Relaxed point defects in Ti2SiC (P63/mmc)

Each is one defect in a periodic cell, named by the atoms that it adds and removes. Nearby atoms may have rearranged, and its site needn't be the most stable one. Unless it was free, the lattice is the bulk crystal's, which may come from another functional.

One interstitial He atom (C18HeSi18Ti36), relaxed in r2SCAN with the lattice free:
73
Lattice="4.5816 7.9355 0 4.5816 -7.9355 0 0 0 -12.8497" pbc="T T T"
Ti 4.584 -4.396 -11.703
Ti 3.066 -1.768 -11.703
Ti 6.109 -1.763 -11.695
Ti 1.527 0.882 -11.726
Ti 4.591 0.874 -11.703
Ti 7.626 0.874 -11.703
Ti 3.052 3.539 -11.703
Ti 4.57 6.168 -11.703
Ti 6.109 3.527 -11.601
Si 3.992 -5.831 -9.641
Si 6.109 -3.543 -9.641
Si 3.251 -3.414 -9.641
Si 1.527 -1.563 -9.641
Si 4.568 -0.874 -9.641
Si 7.65 -0.874 -9.641
He 1.527 0.882 -9.643
Si 6.109 1.537 -9.641
Si 3.644 2.104 -9.641
Si 4.385 4.522 -9.641
Ti 6.109 3.527 -7.681
Ti 4.584 -4.396 -7.578
Ti 3.066 -1.768 -7.578
Ti 6.109 -1.763 -7.587
Ti 1.527 0.882 -7.555
Ti 4.591 0.874 -7.578
Ti 7.626 0.874 -7.578
Ti 3.052 3.539 -7.578
Ti 4.57 6.168 -7.578
C 4.589 -2.641 -6.393
C 7.629 -2.641 -6.393
C 0.011 0.006 -6.422
C 3.043 0.006 -6.422
C 6.109 -0.008 -6.393
C 1.527 2.632 -6.422
C 4.594 2.653 -6.427
C 7.623 2.653 -6.427
C 6.109 5.276 -6.427
Ti 3.043 -3.534 -5.255
Ti 6.109 1.777 -5.255
Ti 4.593 4.402 -5.255
Ti 4.574 -6.168 -5.244
Ti 6.109 -3.537 -5.233
Ti 1.527 -0.89 -5.244
Ti 4.573 -0.877 -5.233
Ti 7.644 -0.877 -5.233
Ti 3.062 1.768 -5.244
Si 4.545 -4.426 -3.216
Si 3.021 -1.786 -3.216
Si 6.109 -1.763 -3.216
Si 1.527 0.882 -3.216
Si 4.584 0.922 -3.216
Si 7.633 0.922 -3.216
Si 3.091 3.509 -3.216
Si 6.109 3.527 -3.216
Si 4.615 6.149 -3.216
Ti 4.574 -6.168 -1.188
Ti 3.043 -3.534 -1.176
Ti 6.109 -3.537 -1.198
Ti 1.527 -0.89 -1.188
Ti 4.573 -0.877 -1.198
Ti 7.644 -0.877 -1.198
Ti 3.062 1.768 -1.188
Ti 6.109 1.777 -1.176
Ti 4.593 4.402 -1.176
C 4.589 -2.641 -0.039
C 7.629 -2.641 -0.039
C 0.011 0.007 -0.01
C 3.043 0.007 -0.01
C 6.109 -0.008 -0.039
C 1.527 2.632 -0.01
C 4.594 2.653 -0.005
C 7.623 2.653 -0.005
C 6.109 5.276 -0.005

One interstitial B atom (BC18Si18Ti36), relaxed in r2SCAN with the lattice free:
73
Lattice="4.5793 7.9315 0 4.5793 -7.9315 0 0 0 -12.7631" pbc="T T T"
C 4.581 2.643 -12.752
C 0.002 -0.001 -12.707
C 3.05 0.006 -12.736
C 6.112 0.006 -12.736
C 1.532 2.635 -12.736
C 7.63 2.635 -12.736
C 3.062 5.287 -12.736
C 6.099 5.287 -12.736
Ti 4.581 -4.381 -11.617
Ti 3.077 -1.777 -11.617
Ti 6.084 -1.777 -11.617
Ti 4.581 0.871 -11.581
Ti 3.046 3.529 -11.581
Ti 6.115 3.529 -11.581
Ti 1.506 0.867 -11.466
Ti 7.655 0.867 -11.466
Ti 4.581 6.193 -11.466
Si 4.581 -5.894 -9.554
Si 3.116 -3.491 -9.554
Si 6.046 -3.491 -9.554
Si 1.767 -1.02 -9.554
Si 4.581 -0.953 -9.554
Si 7.395 -1.02 -9.554
B 0.002 -0.001 -9.554
Si 3.155 1.819 -9.554
Si 6.007 1.819 -9.554
Si 4.581 4.289 -9.554
Ti 1.506 0.867 -7.643
Ti 7.655 0.867 -7.643
Ti 4.581 6.193 -7.643
Ti 4.581 -4.381 -7.491
Ti 3.077 -1.777 -7.491
Ti 6.084 -1.777 -7.491
Ti 4.581 0.871 -7.527
Ti 3.046 3.529 -7.527
Ti 6.115 3.529 -7.527
C 0.002 -0.001 -6.402
C 3.05 0.006 -6.372
C 6.112 0.006 -6.372
C 1.532 2.636 -6.372
C 4.581 2.643 -6.357
C 7.63 2.636 -6.372
C 3.062 5.287 -6.372
C 6.099 5.287 -6.372
C 4.581 -2.645 -6.302
Ti 4.581 -6.186 -5.233
Ti 3.044 -3.533 -5.158
Ti 6.118 -3.533 -5.158
Ti 1.514 -0.874 -5.233
Ti 4.581 -0.87 -5.158
Ti 7.647 -0.874 -5.233
Ti 3.04 1.753 -5.209
Ti 6.122 1.753 -5.209
Ti 4.581 4.422 -5.209
Si 4.581 -4.452 -3.173
Si 3.016 -1.741 -3.173
Si 6.146 -1.741 -3.173
Si 1.473 0.848 -3.173
Si 7.689 0.848 -3.173
Si 4.581 0.918 -3.173
Si 3.087 3.505 -3.173
Si 6.074 3.505 -3.173
Si 4.581 6.231 -3.173
Ti 3.044 -3.533 -1.187
Ti 6.118 -3.533 -1.187
Ti 4.581 -0.87 -1.187
Ti 4.581 -6.186 -1.113
Ti 1.514 -0.874 -1.113
Ti 7.647 -0.874 -1.113
Ti 3.04 1.753 -1.137
Ti 6.122 1.753 -1.137
Ti 4.581 4.422 -1.137
C 4.581 -2.645 -0.044

One interstitial N atom (C18NSi18Ti36), relaxed in r2SCAN with the lattice free:
73
Lattice="4.5793 7.9315 0 4.5793 -7.9315 0 0 0 -12.824" pbc="T T T"
C 6.106 -5.285 -12.814
C 4.577 -2.641 -12.817
C 3.052 0 -12.817
C 6.102 0 -12.817
C 9.156 -0.002 -12.814
C 7.627 2.646 -12.814
Ti 3.049 -1.762 -11.656
Ti 6.105 -1.762 -11.656
Ti 4.577 0.884 -11.656
Ti 3.056 3.529 -11.665
Ti 6.098 3.529 -11.665
Ti 4.577 6.164 -11.665
Ti 4.577 -4.401 -11.648
Ti 1.528 0.88 -11.648
Ti 7.626 0.88 -11.648
Si 4.577 -6.168 -9.622
Si 3.028 -3.524 -9.622
Si 6.126 -3.524 -9.622
Si 1.513 -0.9 -9.622
Si 4.577 -0.88 -9.622
Si 7.641 -0.9 -9.622
Si 3.062 1.783 -9.622
Si 6.092 1.783 -9.622
Si 4.577 4.407 -9.622
Ti 4.577 -4.401 -7.597
Ti 3.049 -1.762 -7.589
Ti 6.105 -1.762 -7.589
Ti 1.528 0.88 -7.597
Ti 4.577 0.884 -7.589
Ti 7.626 0.88 -7.597
Ti 3.056 3.529 -7.579
Ti 6.098 3.529 -7.579
Ti 4.577 6.164 -7.579
C 6.106 -5.285 -6.43
C 4.577 -2.641 -6.427
C 3.052 0 -6.427
C 6.102 0 -6.427
C 9.156 -0.002 -6.431
C 4.577 2.65 -6.403
C 7.627 2.646 -6.431
C 3.055 5.286 -6.403
C 6.099 5.286 -6.403
Ti 4.577 -6.168 -5.26
Ti 3.058 -3.52 -5.253
Ti 6.097 -3.52 -5.253
Ti 1.531 -0.876 -5.253
Ti 7.623 -0.876 -5.253
Ti 3.05 1.756 -5.253
Ti 6.104 1.756 -5.253
Ti 4.577 -0.88 -5.238
Ti 4.577 4.407 -5.204
N 4.577 -6.168 -3.21
Si 4.577 -4.323 -3.21
Si 3.045 -1.765 -3.21
Si 6.109 -1.765 -3.21
Si 1.595 0.841 -3.21
Si 7.559 0.841 -3.21
Si 4.577 0.889 -3.21
Si 2.951 3.469 -3.21
Si 6.203 3.469 -3.21
Si 4.577 6.285 -3.21
Ti 4.577 -6.168 -1.16
Ti 3.058 -3.52 -1.167
Ti 6.097 -3.52 -1.167
Ti 1.531 -0.876 -1.167
Ti 4.577 -0.88 -1.183
Ti 7.623 -0.876 -1.167
Ti 3.05 1.756 -1.167
Ti 6.104 1.756 -1.167
Ti 4.577 4.407 -1.217
C 4.577 2.65 -0.018
C 3.055 5.286 -0.018
C 6.099 5.286 -0.018

One interstitial Mg atom (C18MgSi18Ti36), relaxed in r2SCAN with the lattice free:
73
Lattice="-4.5709 -7.9431 0 -9.1842 0.0245 0 0 0 -12.9093" pbc="T T T"
C -12.204 -5.313 -12.89
C -10.694 -2.668 -12.883
C -9.159 -0.023 -12.841
Ti -9.131 -7.085 -11.793
Ti -7.621 -4.427 -11.779
Ti -4.568 -4.425 -11.757
Ti -6.08 -1.78 -11.777
Ti -3.053 -1.79 -11.764
Ti -12.17 -7.083 -11.687
Ti -6.11 -7.077 -11.716
Ti -10.683 -4.435 -11.739
Ti -9.157 -1.793 -11.702
Si -10.587 -6.204 -9.719
Si -7.693 -6.185 -9.719
Si -4.551 -6.183 -9.719
Si -9.114 -3.618 -9.719
Si -6.064 -3.497 -9.719
Si -3.083 -3.54 -9.719
Si -7.574 -0.936 -9.719
Si -4.56 -0.903 -9.719
Si -1.56 -0.909 -9.719
Ti -12.17 -7.083 -7.751
Ti -6.11 -7.077 -7.723
Ti -10.683 -4.435 -7.7
Ti -7.621 -4.427 -7.66
Ti -4.568 -4.425 -7.682
Ti -9.157 -1.793 -7.737
Ti -6.08 -1.78 -7.662
Ti -3.053 -1.79 -7.675
Ti -9.131 -7.085 -7.645
C -10.694 -2.668 -6.556
C -9.159 -0.023 -6.597
C -12.204 -5.313 -6.549
C -9.153 -5.305 -6.498
C -6.091 -5.311 -6.516
C -7.637 -2.657 -6.515
C -4.567 -2.663 -6.506
C -6.082 -0.018 -6.505
C -3.037 -0.024 -6.506
Ti -4.524 -6.278 -5.491
Ti -7.643 -0.864 -5.385
Ti -1.47 -0.935 -5.402
Ti -10.69 -6.202 -5.343
Ti -7.609 -6.186 -5.311
Ti -3.03 -3.577 -5.336
Ti -9.196 -3.52 -5.339
Ti -6.116 -3.506 -5.323
Ti -4.536 -0.912 -5.253
Si -6.726 -7.572 -3.265
Si -9.181 -6.966 -3.265
Si -12.409 -6.891 -3.265
Mg -5.437 -5.277 -3.265
Si -10.7 -4.599 -3.265
Si -7.881 -4.342 -3.265
Si -4.543 -2.945 -3.265
Si -2.317 -2.124 -3.265
Si -8.948 -1.706 -3.265
Si -6.24 -1.306 -3.265
Ti -4.536 -0.912 -1.276
Ti -10.69 -6.202 -1.186
Ti -7.609 -6.186 -1.218
Ti -3.03 -3.577 -1.194
Ti -9.196 -3.52 -1.19
Ti -6.116 -3.506 -1.207
Ti -7.643 -0.864 -1.144
Ti -1.47 -0.935 -1.127
Ti -4.524 -6.278 -1.038
C -9.153 -5.305 -0.032
C -6.091 -5.311 -0.014
C -7.637 -2.657 -0.014
C -4.567 -2.663 -0.024
C -6.082 -0.018 -0.025
C -3.037 -0.024 -0.024

One interstitial O atom (C18OSi18Ti36), relaxed in r2SCAN with the lattice free:
73
Lattice="-4.5743 -7.9275 0 -9.1526 0.0023 0 0 0 -12.8408" pbc="T T T"
C -12.202 -5.306 -12.835
C -9.16 -0.021 -12.823
C -6.105 -0.016 -12.835
Ti -12.207 -7.067 -11.661
Ti -9.149 -7.069 -11.666
Ti -6.103 -7.068 -11.667
Ti -10.679 -4.418 -11.666
Ti -7.63 -4.425 -11.672
Ti -4.577 -4.419 -11.674
Ti -9.156 -1.781 -11.667
Ti -6.099 -1.784 -11.674
Ti -3.048 -1.779 -11.678
Si -10.674 -6.182 -9.635
Si -7.629 -6.184 -9.635
Si -4.581 -6.174 -9.635
Si -9.153 -3.544 -9.635
Si -6.103 -3.543 -9.635
Si -3.054 -3.529 -9.635
Si -7.621 -0.91 -9.635
Si -4.566 -0.909 -9.635
Si -1.535 -0.906 -9.635
Ti -12.207 -7.067 -7.609
Ti -9.149 -7.069 -7.603
Ti -6.103 -7.068 -7.603
Ti -10.679 -4.418 -7.603
Ti -7.63 -4.425 -7.598
Ti -4.577 -4.419 -7.596
Ti -9.156 -1.781 -7.603
Ti -6.099 -1.784 -7.596
Ti -3.048 -1.779 -7.592
C -12.202 -5.306 -6.435
C -9.161 -5.309 -6.429
C -6.105 -5.296 -6.43
C -10.677 -2.654 -6.429
C -7.622 -2.668 -6.43
C -4.579 -2.663 -6.419
C -9.16 -0.021 -6.447
C -6.105 -0.016 -6.435
C -3.046 -0.021 -6.429
Ti -10.69 -6.191 -5.267
Ti -7.624 -6.187 -5.266
Ti -4.587 -6.185 -5.275
Ti -9.153 -3.539 -5.266
Ti -3.043 -3.541 -5.261
Ti -7.633 -0.909 -5.275
Ti -4.571 -0.895 -5.261
Ti -6.098 -3.54 -5.224
Ti -1.515 -0.895 -5.222
Si -12.707 -7.356 -3.215
Si -9.036 -7.131 -3.215
Si -6.132 -6.979 -3.215
O -10.567 -6.121 -3.215
Si -7.693 -4.461 -3.215
Si -4.472 -4.446 -3.215
Si -10.677 -4.29 -3.215
Si -9.093 -1.85 -3.215
Si -3.082 -1.799 -3.215
Si -6.07 -1.68 -3.215
Ti -10.69 -6.191 -1.162
Ti -7.624 -6.187 -1.163
Ti -4.587 -6.185 -1.154
Ti -9.153 -3.539 -1.163
Ti -6.098 -3.54 -1.205
Ti -3.043 -3.541 -1.168
Ti -7.633 -0.909 -1.154
Ti -4.571 -0.895 -1.168
Ti -1.515 -0.895 -1.207
C -9.161 -5.309 0
C -6.105 -5.296 0.001
C -10.677 -2.654 0
C -7.622 -2.668 0.001
C -4.579 -2.663 -0.01
C -3.046 -0.021 0
